Relaxed structures from a DFT study of interstitial O in amorphous In-Ga-Zn oxide (In:Ga:Zn = 3:2:1)

They can include metastable forms and reference structures, such as a clean host or a free molecule. Learned potentials proposed many of the starting structures, and made any amorphous part.

A periodic cell (Ga24In36O103Zn12, charge -2), relaxed in HSE06:
175
Lattice="13.0718 0 0 0 13.0718 0 0 0 13.0718" pbc="T T T"
O 8.989 1.538 0.205
O 3.598 2.851 0.167
O 9.467 6.611 0.286
In 2.389 12.82 0.34
O 11.011 3.865 0.416
O 2.18 10.715 0.382
In 12.623 2.62 0.48
Ga 11.077 5.695 0.505
Ga 5.865 9.007 0.454
O 4.52 0.232 0.641
Zn 9.65 8.501 0.605
O 7.746 9.236 0.629
Zn 9.183 3.385 0.805
O 6.55 5.963 0.794
Ga 5.031 2.029 1.009
O 11.685 0.894 1.243
Ga 2.345 3.742 1.214
O 2.982 5.554 1.247
Ga 1.045 9.505 1.192
Ga 5.49 11.944 1.448
O 7.277 12.309 1.492
O 12.573 10.519 1.571
O 1.002 7.732 1.696
O 0.538 3.273 2.212
O 11.522 6.014 2.242
O 1.878 0.286 2.268
O 5.603 8.858 2.263
O 5.707 2.823 2.443
O 9.783 9.035 2.539
O 8.663 3.94 2.593
O 4.332 11.264 2.644
In 7.106 5.291 2.686
O 2.955 3.426 2.991
In 7.617 9.029 3.046
O 1.974 9.847 2.994
Ga 11.434 0.641 3.069
Ga 3.962 9.339 3.143
O 10.307 12.272 3.089
In 11.277 10.388 3.196
Zn 8.3 12.669 3.159
O 8.262 6.93 3.386
In 12.557 4.656 3.466
In 3.346 5.613 3.475
In 1.342 11.777 3.456
O 11.065 2.393 3.602
O 3.252 7.676 3.596
In 1.433 1.976 3.728
In 10.456 7.2 3.662
O 5.431 5.328 3.789
In 1.121 7.932 3.821
Ga 9.305 2.868 3.936
O 7.562 11.017 3.912
O 12.98 0.534 4.11
O 8.376 1.319 4.124
In 4.575 2.487 4.134
O 1.178 5.822 4.086
O 12.114 8.568 4.071
O 5.703 0.62 4.242
O 12.724 11.157 4.585
In 4.621 12.011 4.584
O 11.315 5.617 4.817
O 4.461 9.915 4.86
O 2.993 1.38 4.952
O 0.277 3.331 5.093
O 7.313 8.804 5.159
O 2.497 11.667 5.239
O 3.394 4.822 5.469
Zn 8.023 7.051 5.504
In 7.038 1.307 5.705
O 9.763 3.35 5.671
Ga 7.862 10.565 5.673
In 11.611 2.39 5.839
O 9.849 7.533 5.832
Zn 12.602 9.55 5.849
In 5.431 5.241 5.912
Zn 2.764 9.784 5.935
Ga 12.676 12.568 5.923
O 5.424 2.967 6.043
In 1.429 4.899 6.046
O 1.278 8.583 6.014
O 11.043 0.384 6.133
O 7.48 5.346 6.079
Zn 5.586 8.991 6.103
O 9.614 10.457 6.216
O 5.049 7.222 6.367
Ga 11.301 6.416 6.469
O 7.728 12.454 6.455
O 4.825 12.506 6.644
In 2.777 0.102 6.687
O 0.761 0.688 6.786
O 12.459 11.127 7.118
In 8.733 4.233 7.23
O 12.978 5.739 7.176
O 11.882 8.178 7.174
In 9.8 12.244 7.246
O 6.705 10.241 7.333
O 7.863 2.284 7.405
O 3.814 9.266 7.539
In 9.951 8.865 7.601
Ga 6.217 11.992 7.65
In 4.137 3.29 7.826
O 2.085 3.978 7.833
O 12.001 2.664 7.93
O 10.339 5.52 7.85
Ga 4.138 7.305 7.921
O 4.82 5.314 8.139
In 0.623 7.812 8.11
O 3.105 1.508 8.202
In 0.989 2.224 8.272
O 8.162 8.074 8.353
O 2.453 6.877 8.475
O 2.735 11.961 8.591
Ga 3.642 10.413 8.935
O 10.365 10.579 8.901
Ga 12.208 11.035 8.93
O 9.456 0.214 8.977
Ga 7.024 1.797 8.95
In 11.964 4.753 8.981
O 6.69 13.069 9.014
O 5.675 2.989 9.246
O 8.067 4.843 9.229
In 6.75 9.219 9.327
In 10.95 1.506 9.484
Zn 8.99 6.701 9.511
O 5.234 7.682 9.466
O 12.266 12.822 9.473
O 0.068 9.574 9.627
O 5.329 10.831 9.648
In 6.154 5.69 9.718
O 0.051 6.493 9.742
Ga 2.968 0.321 9.788
In 1.938 5.301 9.787
O 10.478 7.859 9.844
O 10.496 3.51 9.963
O 0.406 3.707 10.028
Zn 8.222 12.225 10.003
O 1.325 1.201 10.121
O 2.909 9.424 10.262
O 8.073 2.095 10.484
O 2.95 3.544 10.473
O 4.512 0.889 10.631
Ga 8.828 3.79 10.582
Zn 9.778 9.554 10.563
O 8.019 10.358 10.682
Zn 3.783 7.914 10.926
O 7.561 6.848 10.96
Ga 13.063 0.251 11.141
In 12.198 7.954 11.072
In 4.769 2.909 11.196
Ga 1.503 2.829 11.359
O 5.372 4.904 11.428
In 1.544 10.375 11.406
In 5.11 12.126 11.352
O 2.874 12.173 11.371
O 11.495 1.248 11.589
O 2.714 6.361 11.554
O 7.21 12.73 11.684
O 13.052 11.673 11.878
Ga 7.583 1.393 12.148
O 10.767 9.225 12.245
O 8.444 4.303 12.264
O 0.719 8.68 12.341
O 12.335 6.339 12.447
O 1.011 1.329 12.559
Ga 7.877 6.037 12.565
O 4.824 7.917 12.575
O 6.167 2.329 12.661
O 1.108 4.006 12.826
O 9.973 11.863 12.765
Zn 11.668 10.814 12.941
In 7.996 11.189 12.915
Ga 10.473 0.517 12.99
In 4.565 5.893 13
O 5.616 10.799 12.962
In 1.244 6.597 13.062
